Relaxed surfaces of TlLa3O6 (Ia-3)

Miller indices refer to the conventional cell with roughly a = 11.2 Å. A slab's termination, or an adsorbate's site, needn't be the most stable one. Unless it was free, the lattice is the bulk crystal's, which may come from another functional.

A (111) slab (48 La, 96 O and 16 Tl atoms), relaxed in r2SCAN:
160
Lattice="15.8611 0 0 7.9306 13.7361 0 0 0 27.5283" pbc="T T F"
O 15.787 2.102 7.869
O 22.008 12.621 7.869
O 9.788 12.749 7.869
Tl 0 0 8.051
O 4.019 2.188 8.147
O 11.956 2.387 8.147
O 7.816 9.161 8.147
O 7.756 2.362 8.31
O 9.938 5.536 8.31
O 6.098 5.838 8.31
La 9.898 3.24 8.643
La 5.788 3.544 8.643
O 13.371 5.53 8.583
La 8.106 6.952 8.643
O 20.248 8.815 8.583
O 13.964 13.128 8.583
La 12.153 0.11 8.719
La 1.949 3.157 8.719
La 9.69 10.47 8.719
La 3.735 0.018 9.062
Tl 7.853 0.215 9.117
La 13.978 3.226 9.062
Tl 11.748 6.694 9.117
Tl 4.19 6.827 9.117
La 6.079 10.493 9.062
La 15.47 6.692 9.2
La 18.192 10.052 9.2
La 13.921 10.729 9.2
O 9.885 0.716 9.535
O 3.608 4.817 9.535
O 17.495 7.839 9.482
O 10.298 8.203 9.535
O 13.903 8.402 9.482
O 16.186 11.231 9.482
O 16.09 4.465 9.74
O 11.683 11.305 9.74
O 19.81 11.702 9.74
O 13.599 1.092 10.068
O 2.076 1.413 10.068
O 8.116 11.232 10.068
O 6.105 3.444 10.996
O 9.827 3.565 10.996
O 7.86 6.728 10.996
O 7.646 0.064 11.474
O 13.75 3.745 11.475
O 11.983 6.59 11.474
O 15.515 6.807 11.516
O 4.163 7.083 11.474
O 18.069 10.033 11.516
O 21.604 10.036 11.475
O 13.999 10.632 11.516
O 12.229 13.692 11.475
La 17.773 7.675 11.927
La 13.621 8.243 11.927
La 16.189 11.555 11.927
La 9.677 1.299 11.969
La 4.217 4.706 11.969
La 9.898 7.731 11.969
Tl 15.811 4.515 12.108
Tl 7.931 4.579 12.129
Tl 19.906 11.435 12.108
Tl 11.866 11.522 12.108
La 2.225 1.046 12.35
La 5.917 1.43 12.382
La 13.842 1.404 12.35
La 11.665 4.409 12.382
La 6.21 7.897 12.382
La 7.724 11.286 12.35
O 16.071 2.282 12.69
O 9.801 12.413 12.69
O 21.711 12.777 12.69
O 17.885 5.368 12.767
O 11.567 9.3 12.767
O 18.131 12.805 12.767
O 11.617 2.049 13.074
O 3.897 2.651 13.074
O 8.278 9.036 13.074
O 7.99 2.539 13.238
O 6.135 5.547 13.238
O 9.667 5.65 13.238
O 14.125 8.087 14.29
O 17.657 8.189 14.29
O 15.802 11.197 14.29
O 15.514 4.7 14.454
O 19.895 11.085 14.454
O 12.175 11.687 14.454
O 5.66 0.931 14.761
O 2.081 0.959 14.838
O 13.99 1.323 14.838
O 12.224 4.436 14.761
O 5.907 8.369 14.761
O 7.72 11.454 14.838
La 17.582 5.839 15.146
La 12.127 9.327 15.146
La 17.875 12.307 15.146
La 16.068 2.45 15.178
La 9.949 12.332 15.178
La 21.566 12.69 15.178
Tl 11.926 2.214 15.42
Tl 3.885 2.301 15.42
Tl 7.981 9.221 15.42
Tl 15.861 9.157 15.399
La 7.603 2.181 15.601
La 10.171 5.493 15.601
La 13.894 6.005 15.559
La 6.018 6.061 15.601
La 19.575 9.03 15.559
La 14.115 12.437 15.559
O 9.793 3.104 16.012
O 5.722 3.703 16.012
O 8.277 6.929 16.012
O 11.562 0.045 16.054
O 2.188 3.701 16.054
O 19.629 6.653 16.054
O 11.809 7.147 16.054
O 10.041 9.991 16.054
O 16.146 13.672 16.054
O 15.931 7.008 16.532
O 13.965 10.171 16.532
O 17.687 10.293 16.532
O 15.676 2.505 17.46
O 21.715 12.323 17.46
O 10.192 12.644 17.46
O 3.981 2.034 17.788
O 12.109 2.431 17.788
O 7.701 9.271 17.788
O 7.606 2.505 18.046
O 9.889 5.334 18.046
O 13.493 5.534 17.994
O 6.297 5.897 18.046
O 20.183 8.919 17.994
O 13.907 13.02 17.994
La 9.87 3.007 18.328
La 5.6 3.685 18.328
La 8.322 7.044 18.328
Tl 19.602 6.909 18.411
Tl 12.044 7.042 18.411
Tl 15.938 13.521 18.411
La 17.713 3.243 18.466
La 9.813 10.511 18.466
La 20.057 13.718 18.466
La 14.102 3.266 18.81
La 21.842 10.58 18.81
La 11.639 13.626 18.81
O 9.827 0.608 18.945
O 3.544 4.921 18.945
La 15.686 6.784 18.886
O 10.42 8.207 18.945
La 18.004 10.192 18.886
La 13.894 10.496 18.886
O 17.694 7.898 19.218
O 13.854 8.2 19.218
O 16.036 11.374 19.218
O 15.976 4.575 19.381
O 11.835 11.35 19.381
O 19.772 11.548 19.381
Tl 0 0 19.477
O 14.003 0.987 19.66
O 1.783 1.115 19.66
O 8.005 11.634 19.66

A (110) slab (24 La, 48 O and 8 Tl atoms), relaxed in r2SCAN with the first 33 atoms held:
80
Lattice="9.7129 0 0 -3.2376 9.1574 0 0 0 30.0856" pbc="T T F"
La 8.297 1.432 12.034
La 1.822 6.01 12.034
O 0.935 8.314 12.149
O 0.935 0.894 12.237
O 2.186 3.644 12.165
La 4.654 3.577 12.282
O 4.173 9.107 13.698
La 7.891 4.722 13.768
O 7.195 7.093 13.769
O 3.958 1.963 13.945
Tl 1.619 2.289 14.016
Tl 4.856 6.868 14.016
O -0.72 2.616 14.088
O 5.54 4.629 14.335
O 2.518 6.643 14.264
La 1.822 9.014 14.265
La 8.297 1.001 15.751
O 2.303 3.685 15.796
O 1.052 0.935 15.867
O -0.935 5.422 15.883
La 4.654 3.147 15.999
La -1.822 7.726 15.999
O 5.424 7.794 16.115
O 0.531 8.171 16.131
O 5.944 1.11 16.202
La 1.416 5.867 16.247
O 8.661 2.299 17.734
La 1.416 2.433 17.733
O 5.755 4.477 17.663
O 2.707 7.061 17.91
Tl 4.856 0 17.982
Tl -1.619 4.579 17.982
O 3.769 2.096 18.053
O 5.501 0.908 7.996
La 1.787 5.545 7.958
O 4.117 5.495 8.112
O 5.838 8.558 8.11
La 4.624 3.17 8.202
La -1.789 7.658 8.19
O 2.211 3.406 8.339
O -0.491 5.731 8.312
La 7.777 1.33 8.379
O 6.813 3.599 8.663
O -0.705 9.039 9.641
La 4.676 7.048 9.731
O 2.153 6.87 9.782
Tl 4.838 0.018 9.995
O -0.546 2.411 9.973
Tl -1.574 4.57 10.042
O 7.048 6.801 10.091
O 7.124 0.151 10.316
La 1.78 2.154 10.296
O 4.228 2.291 10.326
O -0.559 5.535 11.802
La -1.416 7.899 11.812
O 4.292 5.988 11.892
O 6.993 3.392 11.975
La 5.044 6.709 18.203
O -2.149 6.778 18.25
O 0.732 4.673 18.344
O 1.04 1.115 19.674
La 5.04 3.283 19.72
O 0.601 8.261 19.711
O 6.001 1.068 20.01
La 8.358 1.422 19.965
O 3.991 5.394 20.016
La 1.693 6.097 19.962
O 5.466 8.206 20.024
O 7.417 3.738 20.131
La -1.783 7.87 20.397
O -0.271 6.038 21.231
O 3.751 2.474 21.57
La 4.592 0.151 21.685
Tl 1.71 1.975 21.693
Tl 4.663 6.832 21.705
O -0.282 2.536 21.994
O 6.568 6.224 22.021
O 2.741 7.424 21.959
La -1.522 4.565 22.091
O -0.872 9.105 22.197
